Relaxed structures from a DFT study of a free-standing 1.32 nm diameter [100] nanowire of Ta (Im-3m); 25 atoms per repeat

They can include metastable forms, forms that only their symmetry keeps from distorting, and reference structures, such as a clean host or a free molecule. Many lattices were held, and may come from another functional.

A wire (25 Ta atoms), relaxed in PBEsol:
25
Lattice="3.3087 0 0 0 24.2 0 0 -12.1 20.9578" pbc="T F F"
Ta 1.654 3.755 5.947
Ta 0 6.05 5.936
Ta 1.654 8.345 5.947
Ta 0 1.648 6.076
Ta 0 10.452 6.076
Ta 1.654 1.52 8.184
Ta 0 3.772 8.201
Ta 1.654 6.05 8.156
Ta 0 8.328 8.201
Ta 1.654 10.58 8.184
Ta 0 1.509 10.479
Ta 1.654 3.727 10.479
Ta 0 6.05 10.479
Ta 1.654 8.373 10.479
Ta 0 10.591 10.479
Ta 1.654 1.52 12.774
Ta 0 3.772 12.757
Ta 1.654 6.05 12.802
Ta 0 8.328 12.757
Ta 1.654 10.58 12.774
Ta 0 1.648 14.881
Ta 0 10.452 14.881
Ta 1.654 3.755 15.01
Ta 0 6.05 15.022
Ta 1.654 8.345 15.01

A wire (25 Ta atoms), relaxed in r2SCAN:
25
Lattice="3.3087 0 0 0 24.2 0 0 -12.1 20.9578" pbc="T F F"
Ta 1.654 3.744 5.906
Ta 0 6.05 5.866
Ta 1.654 8.356 5.906
Ta 0 1.622 6.051
Ta 0 10.478 6.05
Ta 1.654 6.05 8.12
Ta 1.654 1.478 8.173
Ta 0 3.757 8.186
Ta 0 8.343 8.186
Ta 1.654 10.622 8.173
Ta 0 1.438 10.479
Ta 1.654 3.691 10.479
Ta 0 6.05 10.479
Ta 1.654 8.409 10.479
Ta 0 10.662 10.479
Ta 1.654 1.478 12.785
Ta 0 3.757 12.772
Ta 1.654 6.05 12.838
Ta 0 8.343 12.772
Ta 1.654 10.622 12.785
Ta 0 1.622 14.907
Ta 0 10.478 14.907
Ta 1.654 3.744 15.052
Ta 0 6.05 15.092
Ta 1.654 8.356 15.052

A wire (25 Ta atoms, net moment 2.3 μB), relaxed in r2SCAN:
25
Lattice="3.3087 0 0 0 24.2 0 0 -12.1 20.9578" pbc="T F F"
Ta 1.654 3.744 5.906
Ta 0 6.05 5.868
Ta 1.654 8.356 5.906
Ta 0 1.617 6.046
Ta 0 10.483 6.046
Ta 1.654 6.05 8.122
Ta 1.654 1.478 8.172
Ta 0 3.756 8.185
Ta 0 8.344 8.185
Ta 1.654 10.622 8.172
Ta 0 1.44 10.479
Ta 1.654 3.693 10.479
Ta 0 6.05 10.479
Ta 1.654 8.407 10.479
Ta 0 10.66 10.479
Ta 1.654 1.478 12.785
Ta 0 3.756 12.773
Ta 1.654 6.05 12.836
Ta 0 8.344 12.773
Ta 1.654 10.622 12.785
Ta 0 1.617 14.912
Ta 0 10.483 14.912
Ta 1.654 3.744 15.051
Ta 0 6.05 15.09
Ta 1.654 8.356 15.051
